Relaxed point defects in K2TiS3 (C2/c)

Each is one defect in a periodic cell, named by the atoms that it adds and removes. Nearby atoms may have rearranged, and its site needn't be the most stable one. Unless it was free, the lattice is the bulk crystal's, which may come from another functional.

One S vacancy (K16S23Ti8, charge +2), relaxed in r2SCAN+rVV10:
47
Lattice="0.6918 -8.3128 -6.4565 0.6918 8.3128 -6.4565 11.5416 0 0.5767" pbc="T T T"
K 4.949 1.421 -11.134
S 6.758 -1.218 -10.998
K 8.456 1.424 -10.862
Ti 12.645 0.693 -10.468
S 2.601 -0.27 -9.656
S 5.118 -4.09 -9.501
S 8.346 -4.188 -9.268
S 8.471 4.187 -9.254
S 10.87 0.472 -9.092
S 1.228 5.214 -8.671
K 2.908 2.626 -8.215
K 2.561 -5.219 -8.147
Ti 6.601 -4.856 -7.779
K 4.894 -1.355 -7.761
S 6.686 1.293 -7.787
Ti 6.686 3.501 -7.777
K 8.399 -1.384 -7.682
K 10.446 -5.731 -7.449
S 12.059 -2.774 -7.362
Ti 12.292 -0.598 -7.386
K 10.57 3.052 -7.223
S 4.838 -4.224 -6.278
S 2.26 0.141 -6.307
S 4.84 4.069 -6.3
S 8.064 -4.139 -6.049
S 8.042 4.35 -6.006
S 10.566 0.087 -5.932
S 11.51 7.632 -5.804
S 0.971 -5.598 -5.212
K 2.337 5.471 -5.106
K 2.463 -2.715 -4.861
Ti 6.306 -3.457 -4.551
S 6.228 -1.248 -4.576
K 7.995 1.433 -4.592
K 4.517 1.413 -4.487
Ti 6.191 4.886 -4.536
K 10.351 -3.003 -4.405
Ti 12.046 0.771 -4.244
S 11.92 2.952 -4.135
K 10.075 5.57 -3.906
S 4.547 -4.138 -3.07
S 1.995 0.15 -2.908
S 10.215 -0.139 -2.842
Ti 0.224 -0.95 -2.018
K 4.321 -1.434 -1.42
K 7.816 -1.353 -1.265
S 6.013 1.244 -1.33

One S vacancy (K16S23Ti8, charge +1, atomic moments summing to 0.8 μB), relaxed in r2SCAN+rVV10:
47
Lattice="0.6918 -8.3128 -6.4565 0.6918 8.3128 -6.4565 11.5416 0 0.5767" pbc="T T T"
K 4.901 1.421 -11.162
S 6.761 -1.202 -11.014
K 8.471 1.424 -10.839
Ti 12.642 0.675 -10.441
S 2.625 -0.278 -9.659
S 5.123 -4.082 -9.504
S 8.344 -4.19 -9.27
S 8.47 4.199 -9.251
S 10.839 0.443 -9.103
S 1.235 5.216 -8.66
K 2.53 -5.207 -8.174
K 2.888 2.613 -8.208
Ti 6.6 -4.858 -7.782
S 6.703 1.283 -7.783
Ti 6.692 3.49 -7.776
K 8.444 -1.389 -7.68
K 4.862 -1.345 -7.745
K 10.492 -5.734 -7.454
Ti 12.288 -0.59 -7.355
S 12.041 -2.798 -7.335
K 10.59 3.036 -7.218
S 4.84 -4.219 -6.283
S 2.307 0.117 -6.307
S 4.847 4.07 -6.3
S 8.062 -4.151 -6.045
S 8.044 4.353 -6.008
S 10.536 0.101 -5.946
S 11.472 7.669 -5.816
S 0.98 -5.602 -5.186
K 2.296 5.465 -5.128
K 2.442 -2.715 -4.866
Ti 6.305 -3.451 -4.552
S 6.232 -1.244 -4.573
K 8.033 1.432 -4.593
K 4.482 1.409 -4.485
Ti 6.194 4.9 -4.538
K 10.37 -2.98 -4.425
Ti 12.049 0.754 -4.262
S 11.907 2.974 -4.132
K 10.104 5.573 -3.882
S 4.553 -4.154 -3.074
S 2.021 0.152 -2.905
S 10.199 -0.142 -2.845
Ti 0.228 -0.928 -2.032
K 4.3 -1.441 -1.441
K 7.849 -1.34 -1.25
S 6.001 1.241 -1.328

One Ti vacancy (K16S24Ti7, charge -4), loosely relaxed in r2SCAN+rVV10:
47
Lattice="0.6918 -8.3128 -6.4565 0.6918 8.3128 -6.4565 11.5416 0 0.5767" pbc="T T T"
S 6.982 -1.189 -11.019
K 4.85 1.375 -10.993
K 9.097 1.369 -11.031
S 2.668 -0.185 -9.604
S 5.205 -4.045 -9.512
S 8.439 -4.154 -9.279
S 8.402 4.024 -9.274
S 10.738 -0.032 -9.013
K 2.511 2.795 -8.508
Ti 0.909 -0.701 -8.257
K 2.62 -5.648 -8.151
S 0.985 -2.949 -8.204
Ti 6.663 -4.862 -7.818
Ti 6.612 3.45 -7.755
K 4.684 -1.367 -7.709
K 8.424 -1.382 -7.637
S 6.589 1.245 -7.624
K 10.649 2.662 -7.413
S 12.269 5.36 -7.352
K 10.763 -5.522 -7.053
S 2.266 0.267 -6.475
S 4.873 -4.29 -6.298
S 4.833 4.154 -6.293
S 8.072 4.26 -6.058
S 8.079 -4.13 -6.042
S 10.597 8.133 -5.962
S 10.628 -0.224 -5.838
K 2.299 -2.725 -5.182
K 2.236 5.64 -4.928
S 0.535 -5.13 -4.846
Ti 0.518 0.695 -4.842
S 0.529 2.937 -4.833
Ti 6.291 -3.511 -4.557
S 6.288 -1.286 -4.554
K 4.368 1.411 -4.598
Ti 6.291 4.919 -4.56
K 8.2 1.407 -4.505
K 10.349 5.639 -4.182
K 10.296 -2.73 -3.94
S 1.943 -0.237 -3.272
S 4.504 -4.129 -3.072
S 10.311 0.263 -2.635
K 4.159 -1.381 -1.475
S 5.99 1.247 -1.502
K 7.894 -1.37 -1.401
Ti 11.663 -0.704 -0.851
S 1.839 -0.036 -0.101

One Ti vacancy (K16S24Ti7, charge -3, atomic moments summing to 0.6 μB), loosely relaxed in r2SCAN+rVV10:
47
Lattice="0.6918 -8.3128 -6.4565 0.6918 8.3128 -6.4565 11.5416 0 0.5767" pbc="T T T"
K 8.997 1.369 -11.058
S 6.975 -1.235 -11.016
K 4.931 1.388 -10.975
S 2.554 0.063 -9.636
S 5.221 -4.104 -9.503
S 8.468 -4.159 -9.287
S 8.38 4.034 -9.267
S 10.702 -0.122 -9.077
S 1.177 -2.918 -8.275
K 2.518 2.912 -8.33
K 2.656 -5.719 -8.097
Ti 6.713 -4.853 -7.803
K 4.599 -1.379 -7.832
Ti 6.566 3.461 -7.765
K 8.339 -1.362 -7.682
Ti 12.408 -0.679 -7.685
S 6.525 1.256 -7.701
K 10.599 2.589 -7.445
S 12.074 5.384 -7.293
K 10.753 -5.408 -7.247
S 2.26 0.236 -6.47
S 4.898 -4.274 -6.303
S 4.802 4.147 -6.282
S 8.054 4.206 -6.062
S 8.106 -4.08 -6.032
S 10.71 -8.25 -5.933
S 10.637 -0.292 -5.861
K 2.352 -2.743 -5.193
S 0.573 -5.228 -4.874
K 2.217 5.633 -4.782
Ti 6.291 -3.479 -4.555
S 6.285 -1.262 -4.555
K 4.373 1.38 -4.597
Ti 6.288 4.872 -4.558
K 8.197 1.376 -4.503
Ti 12.058 0.664 -4.264
S 12.053 2.901 -4.255
K 10.358 5.646 -4.319
K 10.265 -2.779 -3.928
S 1.937 -0.291 -3.243
S 4.479 -4.078 -3.077
S 10.315 0.219 -2.642
K 4.244 -1.363 -1.429
Ti 0.164 -0.69 -1.424
S 6.063 1.255 -1.422
K 7.985 -1.391 -1.287
S 1.875 -0.147 -0.034

One interstitial S atom (K16S25Ti8, charge -1, atomic moments summing to 0.8 μB), relaxed in r2SCAN+rVV10:
49
Lattice="0.6918 -8.3128 -6.4565 0.6918 8.3128 -6.4565 11.5416 0 0.5767" pbc="T T T"
Ti 1.211 0.704 -11.249
S 7.068 -1.245 -11.139
K 8.859 1.378 -11.085
K 5.201 1.359 -10.955
S 2.671 -0.172 -9.623
S 5.247 -4.025 -9.548
S 8.481 4.058 -9.345
S 10.98 0.109 -9.169
K 2.74 -5.45 -8.275
K 2.844 2.704 -8.266
S 1.068 5.407 -8.061
Ti 0.891 -0.724 -8.008
Ti 6.68 -4.851 -7.88
K 8.502 -1.37 -7.827
S 6.639 1.231 -7.819
Ti 6.697 3.454 -7.78
K 4.857 -1.417 -7.705
K 10.713 2.844 -7.495
S 12.316 -2.936 -7.371
K 10.559 -5.603 -7.284
S 2.304 -8.025 -6.422
S 2.405 -0.054 -6.363
S 4.895 -4.298 -6.289
S 4.897 4.049 -6.311
S 8.099 -4.078 -6.119
S 8.187 4.193 -6.102
S 10.652 -0.012 -5.982
S 10.666 8.171 -5.949
S 1.476 2.843 -5.367
K 2.56 5.736 -5.067
K 2.36 -2.849 -4.905
Ti 0.58 0.691 -4.86
Ti 6.332 -3.466 -4.575
S 6.358 -1.251 -4.598
K 8.18 1.372 -4.584
Ti 6.375 4.838 -4.634
K 4.507 1.365 -4.527
K 10.255 -2.775 -4.304
K 10.169 5.664 -4.179
S 11.999 -5.395 -4.12
S 11.265 2.837 -3.692
S 4.561 -4.043 -3.061
S 2.008 -0.083 -3.148
S 7.803 4.076 -2.862
S 10.274 -0.066 -2.751
Ti 0.223 -0.7 -1.654
S 6.01 1.242 -1.468
K 7.784 -1.401 -1.375
K 4.133 -1.357 -1.299

One interstitial K atom (K17S24Ti8, charge +1), loosely relaxed in r2SCAN+rVV10:
49
Lattice="0.6918 -8.3128 -6.4565 0.6918 8.3128 -6.4565 11.5416 0 0.5767" pbc="T T T"
Ti 1.234 0.847 -11.309
K 5.276 1.506 -11.055
K 8.732 1.248 -10.993
K 3.467 -2.164 -10.946
S 6.723 -1.374 -10.949
S 2.708 0.346 -9.507
S 8.549 4.078 -9.369
S 11.021 0.168 -9.194
K 2.772 3.2 -8.66
S 1.317 -2.741 -8.335
Ti 0.967 -0.559 -8.1
K 2.659 -5.572 -8
S 6.838 1.273 -8.01
K 8.423 -1.483 -7.877
Ti 6.762 3.476 -7.904
Ti 6.584 -4.964 -7.832
K 4.84 -1.216 -7.73
K 10.612 -5.606 -7.542
S 0.964 5.328 -7.391
K 10.525 2.717 -7.319
S 4.903 -4.122 -6.366
S 4.924 3.921 -6.414
S 2.302 -8.129 -6.326
S 2.212 0.356 -6.28
S 8.129 -4.315 -6.163
S 8.081 4.289 -6.108
S 10.625 -0.379 -6.007
S 10.61 8.284 -5.943
K 2.305 3.263 -5.336
K 2.44 -2.651 -5.15
S 0.612 -5.266 -5.059
S 6.681 -1.271 -4.851
Ti 6.464 -3.457 -4.681
K 8.27 1.388 -4.687
Ti 6.23 4.727 -4.61
K 10.174 -2.961 -4.384
K 4.657 0.977 -4.284
K 10.266 5.585 -4.212
Ti 11.793 0.45 -4.148
S 11.165 2.575 -3.977
S 4.433 3.943 -3.166
S 4.67 -3.864 -3.138
S 1.86 -0.178 -3.076
S 7.664 3.984 -2.894
S 10.184 -0.453 -2.678
K 7.63 -1.398 -1.37
S 5.783 1.143 -1.233
K 3.99 -1.461 -1.13
Ti 11.685 -0.816 -0.872

S in place of one K atom (K15S25Ti8, charge +1), relaxed in r2SCAN+rVV10:
48
Lattice="0.6918 -8.3128 -6.4565 0.6918 8.3128 -6.4565 11.5416 0 0.5767" pbc="T T T"
Ti 1.216 0.724 -11.299
K 8.613 1.312 -11.058
S 6.693 -1.298 -10.863
K 5.086 1.479 -10.876
S 2.637 0.026 -9.446
S 10.928 0.104 -9.267
S 8.44 4.044 -9.327
K 2.632 3.086 -8.313
K 2.6 -5.375 -7.912
K 8.463 -1.433 -7.854
S 12.207 -2.944 -7.798
K 5.015 -1.462 -7.8
S 6.722 1.271 -7.816
Ti 6.63 3.487 -7.809
Ti 6.672 -4.903 -7.739
Ti 12.306 -0.776 -7.632
K 10.444 -5.568 -7.376
K 10.416 2.697 -7.413
S 12.082 5.406 -7.419
S 2.303 -8.253 -6.421
S 2.433 -0.389 -6.308
S 4.8 3.992 -6.258
S 4.891 -4.265 -6.239
S 8.113 -4.073 -6.061
S 8.009 4.359 -6.093
S 10.646 -0.125 -6.006
S 10.554 8.23 -5.93
S 0.877 2.718 -5.022
S 0.618 -5.421 -4.938
Ti 0.529 0.565 -4.87
K 2.438 5.568 -4.799
S 1.875 -1.632 -4.714
K 8.086 1.419 -4.663
Ti 6.31 -3.438 -4.558
S 6.405 -1.227 -4.606
K 4.514 1.335 -4.516
Ti 6.193 4.808 -4.521
K 10.265 5.421 -4.321
K 10.302 -2.833 -4.203
S 2.094 -0.35 -3.078
S 4.522 -3.95 -3.021
S 4.466 4.072 -2.998
S 7.715 4.068 -2.867
S 10.342 0.196 -2.738
K 7.853 -1.418 -1.545
S 6.096 1.201 -1.279
K 4.316 -1.39 -1.092
Ti 11.556 -0.731 -0.924

S in place of one K atom (K15S25Ti8, charge -1), relaxed in r2SCAN+rVV10:
48
Lattice="0.6918 -8.3128 -6.4565 0.6918 8.3128 -6.4565 11.5416 0 0.5767" pbc="T T T"
S 3.081 0.065 -12.776
Ti 1.356 0.785 -11.311
K 8.994 1.514 -11.3
S 7.21 -1.112 -11.162
K 5.2 1.282 -10.792
S 2.692 -0.145 -9.518
S 5.244 -3.884 -9.43
S 8.45 -4.025 -9.328
S 8.446 3.961 -9.296
S 11.052 0.381 -9.219
S 1.088 5.431 -8.053
K 10.521 -5.628 -7.978
K 8.457 -1.178 -7.953
K 2.82 2.712 -7.871
K 2.558 -5.299 -7.831
Ti 6.731 -4.742 -7.781
Ti 6.599 3.448 -7.763
S 12.155 -2.776 -7.607
S 6.39 1.241 -7.594
Ti 12.36 -0.583 -7.491
K 4.61 -1.487 -7.337
K 10.662 2.971 -7.339
S 4.97 -4.429 -6.185
S 2.211 0.093 -6.242
S 4.858 4.245 -6.244
S 8.152 -3.865 -6.101
S 8.078 4.225 -6.064
S 10.549 0.089 -6.028
S 10.7 8.142 -5.973
S 11.5 -5.475 -5.164
K 2.299 5.534 -4.861
K 8.033 1.371 -4.58
Ti 6.334 5.004 -4.576
Ti 6.326 -3.487 -4.509
S 1.51 -5.304 -4.413
K 10.677 -2.686 -4.408
S 6.208 -1.272 -4.399
K 4.453 1.493 -4.431
Ti 11.98 0.776 -4.234
S 11.868 2.997 -4.22
K 10.173 5.699 -4.169
S 4.516 -4.128 -3.028
S 1.908 0.274 -3.02
S 10.253 -0.093 -2.805
Ti 0.22 -0.688 -1.604
K 4.086 -1.355 -1.531
S 6.226 1.362 -1.499
K 7.78 -1.432 -1.381

S in place of one Ti atom (K16S25Ti7, charge +2), loosely relaxed in r2SCAN+rVV10:
48
Lattice="0.6918 -8.3128 -6.4565 0.6918 8.3128 -6.4565 11.5416 0 0.5767" pbc="T T T"
K 8.665 1.372 -11.139
S 6.831 -1.176 -10.842
K 4.922 1.34 -10.819
S 12.489 0.571 -10.705
S 8.45 -4.129 -9.268
S 10.991 -0.036 -9.269
S 8.362 4.01 -9.311
S 2.587 0.161 -8.651
K 2.684 -5.514 -8.359
K 8.346 -1.325 -7.871
K 2.602 3.139 -7.935
Ti 6.678 -4.872 -7.793
S 12.217 5.507 -7.776
Ti 6.603 3.49 -7.728
K 5.056 -1.551 -7.648
S 6.547 1.284 -7.577
K 10.508 2.808 -7.49
S 12.134 -3.026 -7.325
Ti 12.138 -0.849 -7.311
K 10.32 -5.55 -7.222
S 2.453 -0.143 -6.543
S 4.829 -4.439 -6.265
S 4.859 4.263 -6.273
S 8.001 -3.962 -6.064
S 10.492 -0.004 -5.95
S 8.079 4.309 -6.043
S 10.806 8.211 -5.937
S 0.905 2.971 -5.116
K 2.284 -3.125 -4.991
K 2.565 5.857 -4.868
K 4.527 1.461 -4.721
Ti 6.195 -3.516 -4.528
S 6.199 -1.298 -4.477
K 7.946 1.424 -4.469
Ti 6.293 4.934 -4.511
Ti 12.031 0.828 -4.314
S 11.798 -5.751 -4.173
K 10.046 -2.654 -4.204
K 10.324 5.324 -4.17
S 2.039 -0.286 -3.623
S 4.519 4.165 -3.057
S 4.431 -4.148 -3.018
S 10.417 0.503 -2.671
Ti 0.409 -0.644 -1.802
K 4.369 -1.284 -1.551
K 7.929 -1.452 -1.425
S 6.281 1.252 -1.391
S 1.857 0.086 -0.261

S in place of one Ti atom (K16S25Ti7, charge -2), loosely relaxed in r2SCAN+rVV10:
48
Lattice="0.6918 -8.3128 -6.4565 0.6918 8.3128 -6.4565 11.5416 0 0.5767" pbc="T T T"
S 6.65 -1.159 -11.158
K 8.942 1.044 -11.153
S 12.439 1.433 -11.111
K 4.463 1.359 -10.939
S 5.269 4.083 -9.469
S 2.567 -0.691 -9.446
S 8.423 -4.076 -9.273
S 8.482 3.861 -9.32
S 10.724 0.001 -8.967
K 2.543 -4.852 -8.508
S 1.596 5.51 -8.279
Ti 6.687 -4.921 -7.851
K 2.811 2.531 -7.894
K 4.884 -1.442 -7.666
Ti 6.724 3.384 -7.727
Ti 12.267 -0.784 -7.499
S 6.617 1.19 -7.52
K 10.848 2.954 -7.465
K 10.461 -5.856 -7.404
K 8.522 -1.45 -7.427
S 11.786 -2.971 -7.108
S 1.631 -7.202 -6.771
S 4.864 -4.419 -6.307
S 2.315 -0.041 -6.271
S 4.916 4.08 -6.28
S 8.124 4.33 -6.059
S 10.594 7.472 -6.142
S 8.095 -4.319 -6.038
S 10.647 0.2 -5.88
K 2.435 5.72 -5.25
S 0.723 3.057 -5.005
Ti 0.652 0.813 -4.848
K 2.47 -2.676 -4.71
Ti 6.308 -3.676 -4.57
S 6.32 -1.443 -4.601
Ti 6.288 4.96 -4.597
K 4.524 1.358 -4.542
K 8.111 1.457 -4.541
K 10.347 -2.868 -4.289
S 0.845 -5.223 -4.181
K 10.355 5.517 -3.848
S 4.565 4.248 -3.091
S 2.05 0.276 -2.97
S 10.318 -0.001 -2.867
K 7.768 -1.501 -1.652
S 6.15 1.191 -1.618
K 4.073 -1.413 -1.407
Ti 11.647 -0.677 -1.11

S in place of one Ti atom (K16S25Ti7, charge -1, atomic moments summing to 0.7 μB), loosely relaxed in r2SCAN+rVV10:
48
Lattice="0.6918 -8.3128 -6.4565 0.6918 8.3128 -6.4565 11.5416 0 0.5767" pbc="T T T"
S 6.684 -1.176 -11.169
K 8.908 1.085 -11.11
S 12.292 1.444 -11.094
K 4.581 1.329 -10.954
K 11.065 -2.72 -10.278
S 2.589 -0.709 -9.469
S 5.264 4.069 -9.484
S 8.432 -4.081 -9.3
S 8.486 3.866 -9.339
S 10.972 0.289 -8.853
K 2.556 -4.935 -8.447
S 1.561 5.506 -8.276
Ti 0.899 -0.811 -7.979
Ti 6.68 -4.906 -7.86
K 2.82 2.506 -7.919
Ti 6.729 3.374 -7.751
K 4.915 -1.458 -7.659
K 8.574 -1.437 -7.554
S 6.646 1.172 -7.588
K 10.421 -5.851 -7.473
K 10.837 3.144 -7.36
S 11.837 -2.968 -7.122
S 1.565 -7.298 -6.663
S 4.86 -4.432 -6.308
S 4.918 4.043 -6.294
S 2.346 -0.047 -6.204
S 10.511 7.483 -6.164
S 8.098 -4.28 -6.065
S 8.121 4.321 -6.075
S 10.644 0.168 -5.947
K 2.476 5.664 -5.248
S 0.676 3.042 -4.966
Ti 0.616 0.813 -4.83
K 2.461 -2.732 -4.716
Ti 6.307 -3.668 -4.584
S 6.293 -1.438 -4.611
K 8.09 1.443 -4.596
Ti 6.289 4.938 -4.614
K 4.536 1.357 -4.493
K 10.32 -2.882 -4.316
S 0.788 -5.272 -4.179
S 4.554 4.246 -3.099
S 10.288 -0.016 -2.905
S 1.98 0.303 -2.927
K 7.694 -1.503 -1.671
S 6.145 1.208 -1.614
K 4.082 -1.432 -1.435
Ti 11.588 -0.707 -1.103

K in place of one S atom (K17S23Ti8, charge +1, atomic moments summing to 1.6 μB), relaxed in r2SCAN+rVV10:
48
Lattice="0.6918 -8.3128 -6.4565 0.6918 8.3128 -6.4565 11.5416 0 0.5767" pbc="T T T"
Ti 1.266 0.083 -11.341
K 8.815 1.099 -11.139
S 6.836 -1.269 -10.962
K 5.141 1.328 -10.951
K 10.908 -2.792 -10.177
S 2.525 -0.867 -9.63
S 8.393 -4.171 -9.259
S 8.564 3.971 -9.314
S 11.222 0.745 -9.11
S 1.341 5.348 -8.592
K 2.619 -5.21 -8.29
K 2.98 2.547 -8.236
K 8.503 -1.248 -7.881
Ti 6.644 -4.95 -7.829
K 4.907 -1.466 -7.802
S 6.562 1.244 -7.795
Ti 6.736 3.446 -7.791
K 10.551 -5.659 -7.645
Ti 12.309 -0.62 -7.311
K 10.73 3.234 -7.021
S 11.89 -2.835 -6.858
S 2.22 -7.782 -6.489
S 2.319 0.172 -6.394
S 4.897 -4.319 -6.288
S 4.915 4.027 -6.326
S 8.155 -4.371 -6.058
S 10.544 0.328 -6.021
S 8.094 4.307 -6.028
S 10.691 7.602 -5.951
K 2.405 5.346 -5.335
K 2.572 -2.528 -4.822
Ti 0.515 0.807 -4.803
S 6.503 -1.368 -4.732
Ti 6.398 -3.588 -4.603
K 9.631 -2.124 -4.603
K 4.592 1.293 -4.562
Ti 6.263 4.839 -4.56
K 8.054 1.474 -4.549
S 11.986 3.033 -4.075
K 10.976 -4.827 -4.023
S 2.072 0.107 -3.161
S 4.63 -4.05 -3.056
S 4.502 4.129 -3.105
S 10.286 0.089 -2.727
Ti 0.306 -0.724 -1.786
K 7.753 -1.453 -1.462
S 6.048 1.161 -1.475
K 4.046 -1.33 -1.21

K in place of one S atom (K17S23Ti8, charge +3), loosely relaxed in r2SCAN+rVV10:
48
Lattice="0.6918 -8.3128 -6.4565 0.6918 8.3128 -6.4565 11.5416 0 0.5767" pbc="T T T"
K 8.673 1.452 -11.026
S 6.845 -1.106 -10.616
Ti 12.655 0.679 -10.515
K 5.237 1.564 -10.5
K 10.642 -2.674 -10.358
S 2.692 -0.071 -9.662
S 8.294 -4.144 -9.235
S 8.343 4.153 -9.238
S 10.875 0.376 -9.145
S 1.019 5.085 -8.872
K 2.562 -5.444 -8.093
K 2.869 2.769 -8.066
Ti 6.621 -4.931 -7.75
K 4.765 -1.475 -7.72
Ti 6.508 3.709 -7.704
K 10.441 -5.673 -7.573
K 8.198 -1.252 -7.639
S 12.339 -2.793 -7.53
S 6.315 1.504 -7.535
Ti 12.342 -0.604 -7.443
K 10.42 2.95 -7.239
S 2.226 0.172 -6.327
S 4.699 4.634 -6.324
S 4.833 -4.454 -6.219
S 8.047 -4.118 -6.073
K 3.697 7.633 -6.132
S 10.558 -0.085 -5.973
S 7.929 4.384 -5.936
S 11.852 7.403 -5.736
S 0.76 -5.625 -5.403
K 2.336 -2.838 -5.015
S 6.31 -1.253 -4.839
K 4.565 1.548 -4.805
Ti 6.284 -3.467 -4.602
K 10.237 -2.96 -4.477
K 8.052 1.474 -4.535
K 2.002 5.231 -4.528
Ti 6.129 5.001 -4.44
Ti 11.959 0.697 -4.273
S 11.641 2.851 -4.136
S 4.45 -3.951 -3.077
S 1.978 0.006 -2.997
S 4.413 4.107 -3.017
S 10.175 -0.149 -2.797
K 4.711 -1.15 -2.258
Ti 11.745 -1.092 -1.512
S 6.265 1.187 -1.26
K 7.992 -1.447 -1.122

K in place of one S atom (K17S23Ti8, charge +2, atomic moments summing to 0.8 μB), loosely relaxed in r2SCAN+rVV10:
48
Lattice="0.6918 -8.3128 -6.4565 0.6918 8.3128 -6.4565 11.5416 0 0.5767" pbc="T T T"
K 8.693 1.458 -11.024
S 6.832 -1.095 -10.633
Ti 12.644 0.661 -10.492
K 5.21 1.565 -10.504
K 10.686 -2.699 -10.325
S 2.706 -0.072 -9.665
S 8.293 -4.15 -9.24
S 10.846 0.356 -9.156
S 8.339 4.169 -9.234
S 1.009 5.088 -8.882
K 2.536 -5.444 -8.104
K 2.84 2.766 -8.058
Ti 6.624 -4.931 -7.749
K 4.723 -1.472 -7.716
K 8.232 -1.248 -7.659
Ti 6.503 3.694 -7.706
K 10.5 -5.659 -7.601
S 12.338 -2.821 -7.501
S 6.319 1.493 -7.536
Ti 12.335 -0.599 -7.41
K 10.443 2.938 -7.228
S 2.272 0.156 -6.327
S 4.699 4.629 -6.321
S 4.833 -4.458 -6.22
S 8.049 -4.115 -6.075
K 3.628 7.629 -6.143
S 10.525 -0.058 -5.99
S 7.923 4.389 -5.939
S 11.829 7.411 -5.748
S 0.766 -5.634 -5.387
K 2.308 -2.825 -5.02
S 6.294 -1.253 -4.848
K 4.529 1.537 -4.796
Ti 6.282 -3.464 -4.605
K 10.274 -2.942 -4.516
K 8.095 1.464 -4.543
K 1.974 5.244 -4.488
Ti 6.128 5.01 -4.44
Ti 11.973 0.68 -4.288
S 11.644 2.87 -4.121
S 4.448 -3.951 -3.079
S 2.016 0.018 -2.979
S 4.416 4.109 -3.016
S 10.157 -0.159 -2.818
K 4.718 -1.154 -2.241
Ti 11.751 -1.067 -1.542
S 6.27 1.188 -1.254
K 8.048 -1.436 -1.099

Ti in place of one S atom (K16S23Ti9, charge +4), relaxed in r2SCAN+rVV10:
48
Lattice="0.6918 -8.3128 -6.4565 0.6918 8.3128 -6.4565 11.5416 0 0.5767" pbc="T T T"
S 6.661 -1.393 -10.97
K 8.423 1.242 -11.014
K 5.25 1.41 -11.013
Ti 12.674 -0.719 -10.737
Ti 12.389 1.631 -10.709
S 2.429 0.783 -9.701
S 5.21 4.139 -9.475
S 1.275 -2.33 -9.251
S 10.92 0.399 -9.306
S 8.488 4.024 -9.309
K 2.81 -5.408 -8.385
Ti 0.956 -0.376 -8.146
K 8.438 -1.529 -7.923
K 4.95 -1.352 -7.922
S 6.918 1.178 -7.909
Ti 6.693 3.37 -7.831
K 10.672 -5.25 -7.696
Ti 6.656 -4.984 -7.735
K 2.529 3.126 -7.671
K 10.345 2.761 -7.229
S 2.422 0.028 -6.421
S 4.879 -4.246 -6.294
S 12.198 6.001 -6.323
S 1.954 -7.495 -6.244
S 4.955 3.711 -6.194
S 8.031 4.375 -6.158
S 8.162 -4.252 -6.051
S 10.711 -0.154 -6.055
S 10.472 -7.859 -5.904
K 2.793 -2.59 -4.881
Ti 0.618 0.601 -4.852
S 0.787 2.776 -4.897
K 2.95 5.568 -4.868
K 7.975 1.344 -4.765
Ti 6.342 -3.557 -4.563
S 6.393 -1.349 -4.57
Ti 6.287 4.721 -4.548
K 4.532 1.202 -4.316
K 10.109 4.931 -4.257
K 9.701 -2.402 -4.216
S 1.926 -0.245 -2.996
S 4.573 4.072 -3.002
S 7.716 3.918 -2.864
S 10.267 0.248 -2.737
K 7.748 -1.317 -1.37
K 4.263 -1.552 -1.188
S 5.821 1.136 -1.211
Ti 11.639 -0.334 -0.969

Ti in place of one S atom (K16S23Ti9, charge +3, atomic moments summing to 0.9 μB), loosely relaxed in r2SCAN+rVV10:
48
Lattice="0.6918 -8.3128 -6.4565 0.6918 8.3128 -6.4565 11.5416 0 0.5767" pbc="T T T"
Ti 1.215 -0.713 -11.304
S 6.749 -1.392 -11
K 8.427 1.276 -11.019
K 5.199 1.396 -11.009
Ti 12.302 1.664 -10.721
S 2.363 0.935 -9.678
S 10.893 0.332 -9.324
S 8.506 4.025 -9.306
S 1.413 -2.354 -9.214
K 2.784 -5.357 -8.426
Ti 0.968 -0.371 -8.207
K 8.459 -1.52 -7.945
K 4.905 -1.354 -7.875
S 6.893 1.156 -7.902
K 10.719 -5.347 -7.788
Ti 6.716 3.352 -7.84
Ti 6.67 -4.985 -7.742
K 2.44 3.145 -7.551
K 10.389 2.726 -7.22
S 0.751 5.948 -6.904
S 2.389 0.08 -6.401
S 1.911 -7.381 -6.255
S 4.886 -4.252 -6.298
S 4.962 3.761 -6.234
S 8.167 -4.243 -6.068
S 10.711 -0.223 -6.068
S 8.066 4.279 -6.133
S 10.455 -7.893 -5.916
K 2.741 -2.591 -4.876
S 0.546 2.759 -4.859
K 3.016 5.639 -4.865
Ti 0.552 0.564 -4.84
K 8.055 1.298 -4.74
Ti 6.346 -3.561 -4.566
S 6.366 -1.355 -4.563
Ti 6.307 4.709 -4.563
K 4.539 1.212 -4.345
K 9.806 -2.506 -4.237
K 10.046 5.197 -4.226
S 4.541 -4.174 -3.031
S 1.921 -0.183 -2.992
S 4.592 4.077 -3.016
S 7.727 3.91 -2.87
S 10.243 0.104 -2.727
K 7.76 -1.356 -1.304
K 4.235 -1.53 -1.246
S 5.854 1.132 -1.23
Ti 11.638 -0.345 -0.901
